Relaxed structures: amorphous SiO2/HfO2 with an oxide layer of 50% Be and 50% Li

Each slab has the added oxide between SiO2 below and HfO2 above. Learned potentials melted, quenched and relaxed it. DFT then relaxed only its middle, for up to 12 steps.

A slab (Be4Hf24Li4O102Si24), relaxed in r2SCAN:
158
Lattice="10.5 0 0 0 10.5 0 0 0 28" pbc="T T F"
O 2.996 5.014 5.254
O 5.246 6.572 5.595
O 5.366 3.873 5.655
Si 4.455 5.193 5.957
O 0.257 4.085 6.219
O 7.318 8.254 6.19
Si 1.819 4.564 6.322
O 7.016 1.911 6.394
O 10.146 8.079 6.544
Si 5.887 7.631 6.68
O 3.101 0.407 6.775
O 2.465 3.141 6.843
Si 5.922 2.995 6.915
O 4.772 8.794 6.933
O 1.563 6.036 6.985
Si 8.675 8.676 7.027
O 8.685 10.321 7.076
Si 8.118 1.306 7.428
Si 0.922 7.451 7.424
O 2.119 8.527 7.361
Si 3.167 1.871 7.523
O 9.255 2.443 7.539
Si 3.418 9.474 7.508
O 4.248 5.209 7.615
O 4.739 2.2 7.671
Si 10.026 3.853 7.672
O 6.521 4.073 8.006
O 9.201 5.213 8.072
O 6.17 6.789 8.053
Si 5.619 5.339 8.525
O 8.483 7.932 8.453
O 7.323 1.287 8.842
O 0.644 3.569 8.826
O 0.328 7.123 8.918
O 2.486 1.594 8.979
Si 9.276 6.598 8.971
O 3.622 9.763 9.111
Si 1.684 2.803 9.77
O 5.173 5.253 10.023
Si 7.671 0.989 10.449
O 8.561 6.232 10.371
O 2.478 3.994 10.56
O 4.816 7.871 10.604
Si 3.662 9.022 10.552
O 8.391 10.019 10.606
O 0.918 1.937 10.865
O 2.257 8.288 10.919
O 6.231 1.097 11.183
O 8.767 1.984 11.203
Si 4.966 6.362 11.177
O 3.943 10.191 11.635
O 10.312 8.451 11.708
Si 7.858 6.387 11.849
Si 2.408 4.906 11.918
O 1.08 5.96 11.891
Si 8.873 9.185 11.923
Si 10.236 2.088 11.976
O 3.639 5.955 11.963
O 6.281 6.116 12.028
Si 1.204 7.653 11.975
O 7.873 7.96 12.227
Si 5.123 0.658 12.324
Li 2.29 0.946 12.309
O 10.314 3.513 12.737
O 4.165 1.876 12.789
O 8.571 5.367 12.819
O 0.29 0.886 12.908
Be 10.015 5.024 13.098
O 2.599 3.966 13.219
O 8.58 10.117 13.232
Be 4.025 3.24 13.483
O 1.65 7.894 13.494
O 5.874 10.344 13.463
Li 8.336 3.431 13.746
Be 7.168 9.766 13.906
Be 9.821 0.42 14.048
Li 1.032 3.728 14.289
O 5.077 3.853 14.387
O 10.419 5.408 14.569
O 9.242 1.763 14.758
O 6.272 6.145 14.981
O 10.368 9.678 15.055
O 7.341 8.835 15.17
Hf 1.41 8.377 15.35
Si 6.061 4.55 15.408
O 7.521 3.818 15.578
O 3.039 9.34 15.573
Si 6.878 7.394 15.806
Hf 10.066 5.902 16.388
O 8.315 6.97 16.44
Hf 8.79 2.383 16.52
O 1.644 6.332 16.488
Hf 8.958 9.548 16.625
O 7.691 0.66 16.738
O 5.366 4.605 16.935
O 10.194 3.975 17.04
O 5.772 7.75 16.993
O 0.041 8.073 17.01
O 5.154 0.705 17.073
O 10.113 0.715 17.27
Hf 4.006 9.588 17.286
O 2.652 3.884 17.619
Li 3.842 2.167 17.706
Hf 3.479 5.75 17.651
O 2.654 0.423 17.911
O 2.98 7.919 17.933
O 7.568 2.675 18.266
Hf 6.49 0.805 18.44
O 7.867 9.191 18.357
Hf 0.922 0.635 18.722
Hf 0.99 4.226 18.679
Hf 1.147 7.547 18.721
Hf 6.354 4.216 18.761
O 7.418 5.871 18.816
O 10.296 5.963 18.841
Hf 6.678 7.691 18.882
O 5.183 2.425 19.133
O 4.885 5.887 19.117
O 5.266 9.427 19.08
O 0.272 2.447 19.224
O 2.206 5.83 19.17
O 0.278 9.349 19.223
O 3.296 0.677 20.744
O 8.547 0.677 20.733
O 3.297 4.155 20.742
O 8.548 4.154 20.734
O 3.309 7.665 20.739
O 8.56 7.665 20.729
O 0.577 0.667 20.939
O 5.825 0.667 20.938
O 0.577 4.16 20.94
O 5.826 4.161 20.938
O 0.588 7.664 20.93
O 5.836 7.665 20.927
Hf 4.709 2.414 21.23
Hf 9.96 2.413 21.223
Hf 4.721 5.913 21.22
Hf 9.973 5.912 21.216
Hf 4.72 9.415 21.222
Hf 9.973 9.414 21.214
Hf 2.05 0.665 22.33
Hf 7.304 0.666 22.322
Hf 2.052 4.16 22.329
Hf 7.304 4.16 22.322
Hf 2.058 7.662 22.323
Hf 7.31 7.663 22.314
O 3.346 2.416 22.711
O 8.597 2.415 22.702
O 0.914 5.917 22.747
O 3.355 5.913 22.693
O 6.165 5.918 22.743
O 8.605 5.912 22.685
O 0.913 9.41 22.746
O 3.354 9.416 22.695
O 6.166 9.412 22.744
O 8.605 9.417 22.683
O 0.903 2.413 22.752
O 6.155 2.415 22.751

A slab (Be4Hf24Li4O102Si24), relaxed in r2SCAN:
158
Lattice="10.5 0 0 0 10.5 0 0 0 28" pbc="T T F"
O 10.183 8.895 5.398
O 0.717 1.18 5.621
O 10.373 3.712 5.747
O 9.416 6.224 5.669
O 7.665 4.291 6.018
O 4.187 0.811 6.116
Si 0.645 10.102 6.093
O 5.076 3.48 6.161
Si 9.2 7.764 6.164
O 7.568 8.087 6.217
O 2.205 9.547 6.249
O 2.51 2.918 6.298
Si 9.216 4.729 6.322
Si 0.905 2.618 6.423
O 4.89 8.663 6.571
Si 3.995 2.358 6.69
O 5.842 6.102 6.728
Si 6.223 4.49 6.766
Si 3.746 9.859 6.789
Si 6.169 7.696 7.026
O 10.27 10.38 7.426
O 9.73 7.758 7.699
O 0.59 2.769 8.043
O 9.373 4.705 7.953
O 4.166 2.169 8.31
O 6.368 3.982 8.294
Si 9.988 9.17 8.44
O 3.679 10.112 8.409
O 6.127 0.39 8.591
O 6.428 7.874 8.65
O 8.126 1.766 8.688
Si 10.389 3.931 8.965
Si 4.596 0.791 9.072
O 0.977 9.071 9.06
O 8.571 9.499 9.117
Si 7.578 3.218 9.23
Si 7.583 0.342 9.335
O 4.663 6.075 9.395
Li 4.785 4.342 9.695
O 1.008 4.59 9.871
Si 5.45 7.33 9.862
O 9.053 3.642 9.97
O 2.185 6.834 10.261
O 4.671 8.698 10.278
O 6.484 3.042 10.438
Si 1.451 8.271 10.462
O 4.267 0.715 10.648
Si 2.123 5.323 10.89
O 7.306 0.65 10.959
O 3.42 4.375 11.146
O 6.23 7.066 11.317
O 2.375 9.338 11.273
Si 3.972 9.705 11.29
O 0.155 7.914 11.378
Si 6.749 2.027 11.684
Li 10.033 4.412 11.704
O 1.314 5.267 12.279
O 9.116 5.86 12.411
O 7.903 2.848 12.517
O 5.478 2.035 12.647
Si 5.389 6.578 12.613
Si 9.88 7.22 12.639
O 5.647 4.996 12.816
O 3.858 7.006 12.81
O 4.488 9.56 12.808
Hf 4.196 3.535 12.924
Li 7.62 4.923 13.046
O 10.389 2.866 13.091
O 8.896 8.449 13.076
O 2.476 2.563 13.168
O 9.019 0.669 13.287
Be 3.611 8.402 13.444
Si 8.968 2.251 13.568
Be 1.032 5.562 13.699
Li 6.143 9.336 13.803
O 0.421 6.977 13.994
O 6.134 7.311 13.956
Si 9.045 9.725 14.011
Si 1.214 2.806 14.078
O 1.123 4.363 14.746
O 2.792 8.685 14.682
O 0.032 9.729 14.741
O 4.06 3.896 14.907
O 7.76 9.722 14.976
O 8.623 2.722 15.058
O 7.505 5.278 15.055
O 1.01 1.723 15.253
Si 6.565 6.539 15.303
Be 0.096 0.579 15.565
Hf 1.237 8.195 15.585
O 5.381 6.012 16.341
O 2.208 6.367 16.422
O 7.12 7.617 16.392
Hf 8.224 3.998 16.519
O 9.492 0.5 16.643
O 6.215 3.244 16.619
O 9.604 5.609 16.623
Hf 4.451 4.219 16.752
Hf 0.949 4.753 16.783
O 9.78 8.326 16.928
Hf 8.039 9.506 16.999
O 6.077 10.471 17.079
O 10.181 3.263 17.279
O 2.445 3.488 17.303
O 1.895 8.753 17.448
Be 4.894 9.769 17.774
Hf 6.243 1.774 18.119
O 4.596 8.294 18.05
Hf 9.61 1.641 18.247
Hf 6.138 6.944 18.171
Hf 9.373 6.889 18.186
Hf 2.772 7.223 18.189
Hf 2.746 1.755 18.309
O 7.94 2.848 18.262
O 4.516 2.805 18.375
O 7.742 5.596 18.538
O 4.152 0.327 18.631
O 4.356 5.706 18.613
O 0.87 5.937 18.625
O 7.763 8.202 18.625
O 7.957 0.39 18.706
O 0.971 0.856 18.68
O 2.618 1.653 20.323
O 6.117 1.65 20.323
O 9.624 1.655 20.325
O 2.616 6.903 20.321
O 6.121 6.899 20.319
O 9.628 6.905 20.322
O 2.614 4.375 20.52
O 6.117 4.373 20.516
O 9.618 4.376 20.516
O 2.619 9.626 20.523
O 6.118 9.623 20.517
O 9.62 9.626 20.521
Hf 0.869 0.241 20.809
Hf 4.367 0.239 20.808
Hf 7.867 0.237 20.808
Hf 0.867 5.492 20.805
Hf 4.365 5.487 20.802
Hf 7.866 5.488 20.804
Hf 2.614 2.902 21.908
Hf 6.114 2.901 21.908
Hf 9.617 2.904 21.908
Hf 6.118 8.149 21.906
Hf 2.618 8.151 21.908
Hf 9.621 8.153 21.91
O 0.868 1.611 22.281
O 4.366 1.606 22.281
O 7.863 1.606 22.279
O 4.366 4.047 22.329
O 7.866 4.048 22.331
O 0.864 4.053 22.335
O 0.868 6.859 22.282
O 4.369 6.854 22.275
O 7.869 6.856 22.275
O 0.87 9.301 22.338
O 4.37 9.296 22.333
O 7.866 9.298 22.334

A slab (Be4Hf24Li4O102Si24), relaxed in r2SCAN:
158
Lattice="10.5 0 0 0 10.5 0 0 0 28" pbc="T T F"
O 1.71 0.561 5.467
O 2.025 3.406 5.594
O 9.518 6.581 5.846
O 8.828 3.955 5.905
O 2.77 6.049 5.856
O 10.242 9.147 5.94
O 4.935 7.755 5.97
O 2.35 8.626 5.974
Si 1.447 2 6.188
O 10.325 1.927 6.31
Si 1.227 9.735 6.31
O 7.623 1.511 6.415
Si 3.375 7.465 6.425
O 7.717 8.217 6.521
Si 2.111 4.739 6.57
Si 9.323 7.994 6.629
Si 8.882 2.516 6.682
Si 9.522 5.212 6.689
Si 6.15 8.318 6.941
O 5.924 9.937 7.033
O 0.576 4.932 7.069
Si 6.875 0.625 7.581
O 2.175 1.933 7.645
O 3.033 4.495 7.866
O 1.116 10.161 7.899
O 8.635 5.38 8.057
O 3.365 7.484 8.05
O 9.944 7.774 8.135
O 8.842 2.826 8.28
O 5.944 7.46 8.321
O 8.086 10.448 8.426
O 5.98 1.523 8.573
Si 1.67 0.915 8.797
Si 8.258 4.146 9.032
Si 4.543 7.228 9.14
O 0.052 1.299 9.167
O 6.67 3.954 9.255
Si 3.437 4.381 9.404
Si 9.263 0.338 9.552
Li 0.028 3.159 9.562
Si 5.846 2.652 9.718
O 4.329 3.09 9.709
O 4.252 5.733 9.746
Si 10 7.912 9.745
O 9.946 9.49 10.073
O 2.354 1.173 10.197
O 2.102 3.906 10.211
O 0.936 7.295 10.216
O 9.142 4.127 10.383
O 4.526 8.183 10.444
O 8.833 7.234 10.644
O 8.5 1.037 10.763
Si 1.942 2.518 11.123
O 6.304 2.272 11.206
O 0.356 2.716 11.404
Si 1.365 7.362 11.796
Si 7.647 1.717 11.938
O 2.453 8.542 11.989
Si 4.097 8.543 11.994
Si 9.709 3.877 12.084
O 2.92 2.293 12.33
O 1.89 5.898 12.288
Si 9.032 6.999 12.283
O 4.768 10.009 12.304
O 9.151 5.402 12.474
O 0.009 7.694 12.619
O 8.557 2.837 12.667
O 7.123 0.643 13.011
O 4.5 7.568 13.197
O 7.967 7.703 13.216
O 0.356 3.989 13.425
Si 5.702 0.03 13.535
Si 1.558 5.065 13.659
O 2.89 4.178 14.144
Hf 3.108 2.121 14.265
Be 7.751 8.725 14.311
O 4.934 1.184 14.407
O 6.248 9.305 14.481
O 1.428 1.322 14.727
Li 10.399 2.634 14.897
O 1.363 6.085 14.866
O 4.863 5.725 15.156
Hf 4.755 7.855 15.175
Li 1.912 8.285 15.185
O 3.638 9.575 15.162
Be 3.583 4.982 15.353
O 8.712 9.241 15.387
Be 6.073 5.407 15.965
Be 9.881 8.369 15.969
O 3.082 7.268 16.33
O 0.619 9.227 16.326
O 3.267 1.855 16.422
O 6.903 4.184 16.368
O 6.849 6.744 16.355
O 10.159 4.272 16.509
Hf 1.462 0.47 16.627
O 6.641 1.177 16.606
O 10.027 1.439 16.553
O 2.93 4.535 16.639
O 9.905 6.922 16.558
Hf 4.688 0.31 16.659
Hf 8.37 0.239 16.873
Hf 1.245 5.656 16.931
Hf 8.48 5.405 16.977
O 5.33 8.922 17.076
O 2.985 9.974 17.68
Hf 6.595 2.849 18.076
Hf 3.259 8.037 18.149
O 8.167 9.218 18.057
Hf 10.155 2.871 18.152
Hf 3.189 3.12 18.152
Hf 6.716 7.827 18.154
O 4.971 3.933 18.302
O 1.348 1.514 18.44
O 8.397 3.951 18.391
O 1.31 4.11 18.422
Li 9.806 7.924 18.409
O 4.886 1.384 18.495
O 1.565 6.904 18.503
O 8.418 1.452 18.572
O 8.262 6.567 18.612
O 4.898 6.936 18.65
O 3.139 2.659 20.247
O 10.133 2.663 20.241
O 3.148 7.908 20.243
O 6.654 7.915 20.246
O 10.138 7.909 20.238
O 6.639 2.667 20.253
O 3.146 0.132 20.435
O 6.644 0.136 20.442
O 10.141 0.136 20.431
O 3.144 5.381 20.443
O 6.643 5.387 20.449
O 10.143 5.381 20.439
Hf 1.392 1.248 20.72
Hf 4.894 1.251 20.733
Hf 8.392 1.255 20.727
Hf 1.393 6.494 20.724
Hf 4.894 6.499 20.732
Hf 8.396 6.502 20.729
Hf 3.14 3.91 21.835
Hf 6.641 3.917 21.839
Hf 10.139 3.911 21.831
Hf 3.146 9.162 21.825
Hf 6.649 9.164 21.831
Hf 10.144 9.163 21.821
O 1.385 2.614 22.196
O 4.887 2.617 22.209
O 8.392 2.621 22.205
O 1.394 7.866 22.191
O 4.899 7.867 22.201
O 8.404 7.871 22.203
O 1.395 10.308 22.246
O 1.391 5.057 22.259
O 4.888 5.06 22.263
O 8.393 5.065 22.26
O 4.894 10.308 22.255
O 8.397 10.314 22.253

A slab (Be4Hf24Li4O102Si24), relaxed in r2SCAN:
158
Lattice="10.5 0 0 0 10.5 0 0 0 28" pbc="T T F"
O 8.546 9.016 5.365
O 9.991 1.163 5.562
O 8.214 6.169 5.595
O 1.482 3.083 5.99
O 9.409 3.753 6.008
Si 7.879 7.685 6.129
Si 9.007 10.452 6.117
O 6.736 4.058 6.191
O 7.59 0.715 6.333
O 2.165 5.665 6.274
O 6.249 7.796 6.284
Si 10.462 2.546 6.351
Si 8.198 4.75 6.438
O 4.088 3.887 6.611
O 3.49 7.952 6.577
Si 2.477 4.132 6.759
O 5.176 10.099 6.8
Si 4.969 8.501 7.022
Si 5.566 3.624 7.239
Si 2.273 7.023 7.172
O 0.841 7.789 7.221
Si 6.334 0.602 7.352
O 9.816 9.944 7.442
O 5.664 2.043 7.552
O 8.616 7.689 7.566
O 10.492 2.224 7.934
Si 10.016 8.405 7.943
O 8.33 4.993 8.055
O 2.137 4.033 8.343
O 5.89 4.426 8.638
O 4.992 8.235 8.611
O 6.987 0.029 8.717
O 2.608 6.528 8.697
Si 0.078 1.37 9.311
Si 7.31 4.896 9.319
O 1.161 0.164 9.352
Si 3.735 7.561 9.536
O 10.323 8.211 9.474
Si 1.403 3.965 9.748
O 9.157 0.901 9.927
O 7.365 6.416 9.932
O 2.875 8.866 9.981
Si 7.734 0.089 10.129
O 0.205 5.017 10.112
O 0.877 2.497 10.172
O 7.942 9.029 10.45
O 7.593 3.921 10.611
Si 1.958 10.014 10.606
O 4.352 6.815 10.801
Si 7.717 7.55 11.04
Si 0.081 7.938 11.002
O 2.275 4.399 11.111
O 6.79 0.736 11.228
O 2.787 0.625 11.436
O 1.334 6.991 11.37
Si 1.029 5.42 11.547
O 0.728 9.352 11.587
O 9.242 7.33 11.677
Li 1.923 2.501 11.959
Li 9.632 3.626 12.081
O 5.709 5.019 12.121
O 6.54 7.515 12.129
Si 7.029 4.097 12.206
Si 5.193 6.561 12.204
O 0.277 2.475 12.73
Si 6.512 1.045 12.817
O 0.209 5.118 12.826
O 6.654 2.673 12.861
Si 3.338 0.389 13.025
O 8.245 4.707 13.048
O 4.91 0.746 13.095
O 2.989 9.323 13.234
O 4.367 6.838 13.523
O 7.568 0.283 13.728
Be 9.463 5.479 13.664
O 2.328 1.383 13.828
O 10.359 0.251 13.928
Hf 0.792 8.854 13.915
Si 0.646 1.697 14.048
Be 8.895 10.13 14.18
O 1.55 7.07 14.389
O 9.335 8.598 14.393
Hf 3.522 8.074 14.899
O 9.647 5.922 15.111
O 0.265 2.434 15.427
Li 9.22 3.702 15.43
O 1.839 9.434 15.414
O 5.066 9.069 15.471
Be 9.131 7.502 15.586
Hf 1.038 6.057 16.227
O 2.268 4.568 16.591
O 7.915 7.794 16.624
O 9.878 0.248 16.69
O 7.889 3.81 16.74
O 2.707 7.398 16.702
O 10.403 7.783 16.726
Be 0.316 1.658 16.843
O 7.12 0.593 17.055
Hf 6.261 9.086 17.095
O 1.726 0.867 17.222
O 4.518 1.83 17.272
Hf 6.373 2.575 17.334
Hf 0.895 9.519 17.299
Li 6.431 5.73 17.596
O 5.434 7.272 17.69
O 5.291 4.241 17.822
O 10.269 5.545 17.864
O 9.985 2.328 18.098
Hf 3.353 4.143 18.215
Hf 8.759 0.52 18.35
O 4.695 9.638 18.25
Hf 3.346 0.737 18.375
Hf 9.028 4.104 18.423
Hf 8.972 7.567 18.377
Hf 3.718 7.718 18.466
O 7.556 9.211 18.85
O 2.287 9.307 18.833
O 10.031 9.339 18.786
O 7.5 2.384 18.949
O 2.724 5.928 18.931
O 7.838 5.871 18.906
O 2.525 2.502 19.001
O 3.604 0.626 20.553
O 8.856 0.628 20.562
O 3.603 4.13 20.555
O 8.853 4.131 20.562
O 3.605 7.628 20.554
O 8.855 7.627 20.561
O 1.076 0.633 20.753
O 6.328 0.635 20.753
O 1.075 4.132 20.75
O 6.327 4.134 20.753
O 1.077 7.632 20.752
O 6.329 7.634 20.755
Hf 2.19 2.384 21.038
Hf 7.442 2.384 21.045
Hf 2.191 5.882 21.038
Hf 7.443 5.883 21.047
Hf 2.192 9.382 21.039
Hf 7.444 9.384 21.046
Hf 4.855 0.632 22.139
Hf 10.108 0.632 22.145
Hf 4.856 4.132 22.139
Hf 10.108 4.132 22.144
Hf 4.856 7.632 22.14
Hf 10.108 7.632 22.144
O 3.561 2.381 22.509
O 8.812 2.384 22.518
O 3.562 5.884 22.51
O 8.813 5.884 22.52
O 3.562 9.38 22.512
O 8.814 9.38 22.519
O 0.754 2.383 22.566
O 6.002 2.383 22.567
O 0.755 5.881 22.565
O 6.002 5.882 22.567
O 0.754 9.383 22.565
O 6.002 9.385 22.566

A slab (Be4Hf24Li4O102Si24), relaxed in r2SCAN:
158
Lattice="10.5 0 0 0 10.5 0 0 0 28" pbc="T T F"
O 1.194 2.421 5.38
O 9.444 0.815 5.74
O 3.773 2.955 5.805
O 1.853 4.984 5.763
O 1.628 7.661 5.858
O 5.391 8.342 6.014
O 7.312 9.922 6.039
Si 2.246 3.444 6.098
O 3.962 6.274 6.084
O 5.031 0.62 6.154
Si 0.433 1.247 6.202
O 1.341 10.381 6.159
O 9.752 8.802 6.329
Si 2.404 6.354 6.453
O 6.418 5.698 6.585
Si 0.856 8.887 6.596
Si 5.823 9.786 6.628
Si 8.786 10.09 6.591
Si 4.861 2.137 6.712
O 6.269 3.005 6.724
Si 5.295 6.881 6.728
Si 6.443 4.4 7.577
O 0.125 1.775 7.705
O 2.088 3.343 7.697
O 2.34 6.485 8.082
O 1.108 8.76 8.194
O 8.699 10.322 8.207
O 4.353 1.982 8.264
O 5.27 7.155 8.33
O 5.719 9.681 8.256
O 5.158 4.375 8.573
O 7.704 4.504 8.608
Si 0.986 2.712 8.685
Si 1.553 7.498 9.095
Si 5.941 8.342 9.185
O 0.121 3.906 9.333
Si 4.97 2.997 9.424
O 7.494 8.525 9.675
O 1.664 1.723 9.762
O 0.372 6.518 9.806
Si 8.441 9.887 9.778
Si 7.389 4.485 10.202
O 2.467 8.127 10.245
O 6.39 3.095 10.292
Si 10.342 5.05 10.426
O 5.019 8.609 10.514
O 7.771 0.637 10.611
O 3.966 2.714 10.665
O 8.873 4.426 10.846
O 6.633 5.725 10.839
O 9.737 9.553 10.774
Si 2.751 1.632 10.933
O 3.338 0.123 11.045
Si 3.552 9.003 11.062
O 0.882 4.644 11.601
Li 5.656 3.006 12.148
O 8.865 6.538 12.125
Be 7.336 6.187 12.188
Si 7.712 0.889 12.253
O 2.072 2.237 12.261
Si 10.095 9.837 12.37
O 3.371 8.427 12.585
Si 1.304 3.591 12.736
O 9.292 0.726 12.816
O 7.354 2.359 12.802
O 1.134 10.015 12.764
O 6.787 10.204 12.794
Be 6.493 8.81 13.036
O 6.402 7.363 13.122
O 0.772 6.878 13.274
O 2.482 4.561 13.418
O 6.886 4.981 13.353
Si 9.65 7.091 13.37
O 9.461 8.734 13.383
Hf 2.682 6.767 13.485
O 4.666 2.92 13.729
O 0.171 3.169 13.734
Be 7.492 3.652 13.705
Be 5.939 6.073 13.799
O 4.451 5.706 14.101
Si 3.856 4.192 14.292
Hf 2.372 9.778 14.363
O 4.235 10.406 14.494
O 9.099 6.61 14.812
Hf 9.515 2.028 14.915
O 8.307 3.584 15.05
O 2.747 7.806 15.08
O 2.151 1.09 15.189
Hf 4.183 1.677 15.397
O 8.128 0.701 15.454
O 3.417 3.687 15.714
Li 9.448 8.121 15.956
O 1.099 9.381 16.145
Hf 8.225 5.41 16.24
O 5.935 1.852 16.558
O 0.078 1.963 16.578
O 6.357 5.676 16.583
Si 7.19 0.736 16.796
O 1.392 5.929 16.924
O 6.495 9.769 16.972
Hf 1.766 0.578 17.211
Hf 2.182 7.775 17.182
Li 2.397 4.234 17.279
O 3.429 1.714 17.368
O 9.083 6.883 17.424
O 9.145 4.263 17.63
O 4.005 7.261 17.696
O 3.133 9.628 17.781
O 8.186 1.325 17.964
O 3.936 4.283 18.294
Hf 5.278 5.769 18.315
Hf 9.818 2.433 18.444
Hf 0.013 5.765 18.358
Hf 5.112 9.23 18.362
Hf 5.005 2.556 18.467
O 0.692 0.835 18.84
O 0.908 7.639 18.829
O 0.815 3.948 18.894
O 6.351 4.023 18.911
O 6.181 7.608 18.947
Li 9.653 8.682 18.861
O 5.679 0.618 18.972
O 4.889 2.353 20.539
O 10.14 2.355 20.537
O 4.888 5.856 20.538
O 10.138 5.856 20.536
O 4.888 9.354 20.536
O 10.139 9.357 20.535
O 2.167 2.347 20.733
O 7.417 2.349 20.734
O 2.167 5.846 20.733
O 7.417 5.847 20.735
O 2.167 9.348 20.733
O 7.417 9.348 20.732
Hf 1.054 0.598 21.022
Hf 6.304 0.597 21.021
Hf 1.054 4.098 21.021
Hf 6.304 4.099 21.022
Hf 1.055 7.598 21.019
Hf 6.304 7.598 21.021
Hf 3.64 2.347 22.123
Hf 8.891 2.348 22.123
Hf 3.639 5.847 22.122
Hf 8.891 5.848 22.121
Hf 3.64 9.346 22.121
Hf 8.89 9.347 22.122
O 2.495 0.597 22.547
O 4.936 0.599 22.493
O 7.745 0.598 22.546
O 10.186 0.603 22.495
O 2.494 4.096 22.548
O 4.935 4.102 22.494
O 7.745 4.098 22.55
O 10.186 4.103 22.491
O 2.495 7.596 22.545
O 4.935 7.602 22.494
O 7.745 7.597 22.547
O 10.186 7.603 22.492

A slab (Be4Hf24Li4O102Si24), relaxed in r2SCAN:
158
Lattice="10.5 0 0 0 10.5 0 0 0 28" pbc="T T F"
O 4.05 3.231 5.43
O 6.595 4.036 5.503
O 1.349 4.02 5.683
O 7.47 6.649 5.693
O 6.12 1.372 5.84
O 5.039 7.69 5.848
O 3.249 5.728 5.913
Si 5.555 2.891 6.015
O 6.96 9.418 6.05
O 9.084 4.483 6.101
Si 2.902 4.169 6.163
Si 7.578 5.099 6.267
Si 6.583 7.89 6.33
O 8.576 0.774 6.521
Si 0.034 3.964 6.667
Si 3.808 7.034 6.677
Si 7.029 0.372 6.776
O 2.605 8.134 6.787
O 0.534 10.145 7.019
O 0.008 2.388 7.055
Si 9.966 0.881 7.332
O 5.448 2.96 7.621
Si 1.488 8.949 7.673
O 2.979 3.756 7.754
O 6.995 5.216 7.802
O 0.316 5.029 7.859
O 6.71 7.757 7.954
O 4.504 6.445 8.051
O 0.514 7.755 8.229
O 6.599 0.377 8.4
Si 6.077 6.374 8.521
Si 4.164 3.02 8.578
O 2.411 9.719 8.758
O 9.461 0.794 8.861
Si 0.559 6.25 8.87
O 3.743 1.508 8.987
Si 7.884 0.836 9.46
O 1.99 5.852 9.543
Si 2.784 0.441 9.732
O 4.27 4.096 9.792
Li 7.264 4.2 9.752
O 7.708 2.389 9.931
O 9.913 6.317 10.007
O 6.294 6.033 10.091
O 1.408 1.154 10.181
Si 3.063 5.062 10.479
O 7.867 10.281 10.623
Be 8.763 2.915 10.967
O 3.919 6.327 11.075
O 3.535 10.333 11.053
O 8.647 4.419 11.218
Si 9.385 5.823 11.469
Si 5.449 6.219 11.502
Si 0.586 1.19 11.584
O 9.782 2.052 11.623
O 2.438 4.122 11.589
Be 7.202 10 11.897
O 0.273 10.11 12.033
O 8.359 6.878 12.111
O 4.441 2.121 12.164
Si 4.42 0.477 12.311
O 5.954 7.496 12.324
Be 2.883 2.909 12.37
O 5.87 10.408 12.39
O 5.586 4.934 12.541
O 0.162 5.824 12.506
Li 2.731 8.962 12.513
O 1.69 1.803 12.632
O 8.181 9.15 12.869
Si 9.752 9.532 13.163
O 2.313 7.389 13.307
Si 7.339 7.536 13.258
Be 4.846 2.908 13.482
O 3.516 0.057 13.623
Si 0.846 6.876 13.586
O 10.354 8.188 13.809
O 3.421 3.096 14.057
Si 6.089 4.998 14.105
O 9.7 0.323 14.203
Li 0.451 4.144 14.206
O 7.379 5.989 14.206
O 6.06 3.368 14.465
Hf 2.394 1.537 14.59
O 6.648 8.356 14.556
Li 3.524 6.958 14.711
O 0.79 5.945 14.925
O 7.082 0.804 15.068
O 5.105 5.716 15.2
O 0.815 2.535 15.26
Si 8.692 0.749 15.374
Hf 6.723 9.376 16.196
O 8.778 2.067 16.346
O 2.849 1.239 16.521
Hf 6.575 2.395 16.522
O 2.838 7.285 16.482
O 8.687 10.056 16.499
Hf 6.384 6.224 16.708
O 7.839 7.614 16.683
O 7.258 4.357 16.784
O 2.426 4.253 16.874
Hf 1.29 6.028 16.851
O 5.412 8.155 17.149
O 5.688 0.484 17.197
O 10.357 4.543 17.172
Hf 1.054 2.585 17.262
O 0.433 0.643 17.554
O 4.962 2.861 17.63
O 0.215 7.435 17.754
Hf 3.91 0.887 18.132
O 5.043 5.852 18.148
Hf 8.784 4.119 18.248
Hf 3.75 7.684 18.159
Hf 9.171 0.847 18.278
Hf 3.751 4.297 18.314
Hf 8.945 7.795 18.307
O 7.591 2.391 18.575
O 3.135 9.569 18.626
O 10.121 2.641 18.742
O 7.995 6.019 18.748
O 2.613 2.492 18.806
O 2.506 6.038 18.791
O 8.074 9.567 18.824
O 3.795 0.777 20.422
O 9.043 0.778 20.416
O 3.792 4.274 20.423
O 9.041 4.275 20.418
O 3.79 7.772 20.417
O 9.039 7.773 20.411
O 1.265 0.777 20.616
O 6.512 0.773 20.613
O 1.262 4.275 20.617
O 6.511 4.272 20.616
O 1.258 7.775 20.606
O 6.51 7.774 20.605
Hf 2.379 2.526 20.907
Hf 7.627 2.524 20.9
Hf 2.376 6.026 20.901
Hf 7.626 6.024 20.894
Hf 2.376 9.524 20.898
Hf 7.626 9.523 20.893
Hf 5.04 0.771 22.007
Hf 10.289 0.773 22.003
Hf 5.04 4.273 22.008
Hf 10.287 4.274 22.006
Hf 5.039 7.772 22.001
Hf 10.287 7.774 21.998
O 0.932 2.525 22.43
O 3.741 2.527 22.387
O 6.184 2.521 22.427
O 8.99 2.526 22.378
O 0.931 6.027 22.424
O 3.74 6.027 22.378
O 6.184 6.025 22.422
O 8.989 6.029 22.374
O 0.933 9.521 22.423
O 3.742 9.522 22.373
O 6.185 9.52 22.423
O 8.991 9.525 22.368
